Relaxed surfaces of CdCaO2 (I41/amd)

Miller indices refer to the conventional cell with roughly a = 4.7 Å, c = 9.5 Å. A slab's termination, or an adsorbate's site, needn't be the most stable one. Unless it was free, the lattice is the bulk crystal's, which may come from another functional.

A (001) slab (6 Ca, 6 Cd and 12 O atoms), relaxed in r2SCAN:
24
Lattice="4.7597 0 0 0 4.7597 0 0 0 26.8218" pbc="T T F"
O 0 0 7.536
Ca 0 2.38 7.479
O 2.38 2.38 7.529
Cd 2.38 0 7.59
O 0 2.38 9.842
Cd 0 0 9.87
O 2.38 0 9.896
Ca 2.38 2.38 9.873
O 0 0 12.221
Ca 2.38 0 12.239
Cd 0 2.38 12.221
O 2.38 2.38 12.245
Ca 0 0 14.583
O 2.38 0 14.601
O 0 2.38 14.576
Cd 2.38 2.38 14.601
O 0 0 16.926
Ca 0 2.38 16.949
Cd 2.38 0 16.952
O 2.38 2.38 16.98
Cd 0 0 19.232
O 2.38 0 19.286
O 0 2.38 19.293
Ca 2.38 2.38 19.342

A (100) slab (10 Ca, 10 Cd and 20 O atoms), relaxed in r2SCAN:
40
Lattice="4.7597 0 0 0 9.4307 0 0 0 24.5395" pbc="T T F"
O 2.38 0.043 7.548
O 0 2.314 7.548
Ca 0 4.678 7.523
O 2.38 4.684 7.506
O 0 7.105 7.506
Ca 2.38 7.111 7.523
Cd 0 0.018 7.555
Cd 2.38 2.34 7.555
Ca 2.38 0.007 9.915
Ca 0 2.351 9.915
O 2.38 2.365 9.922
O 0 4.716 9.859
Cd 2.38 4.715 9.868
Cd 0 7.073 9.868
O 2.38 7.072 9.859
O 0 9.424 9.922
O 0 2.365 12.27
Cd 2.38 2.367 12.27
Ca 0 4.721 12.27
O 2.38 4.724 12.27
O 0 7.064 12.27
Ca 2.38 7.067 12.27
Cd 0 9.422 12.27
O 2.38 9.424 12.27
Ca 2.38 0.007 14.625
Ca 0 2.351 14.625
O 2.38 2.365 14.618
O 0 9.424 14.618
O 0 4.716 14.681
Cd 2.38 4.715 14.671
Cd 0 7.073 14.671
O 2.38 7.072 14.681
Cd 0 0.018 16.984
O 2.38 0.043 16.991
O 0 2.314 16.991
Cd 2.38 2.34 16.984
Ca 0 4.678 17.016
O 2.38 4.684 17.034
O 0 7.105 17.034
Ca 2.38 7.111 17.016
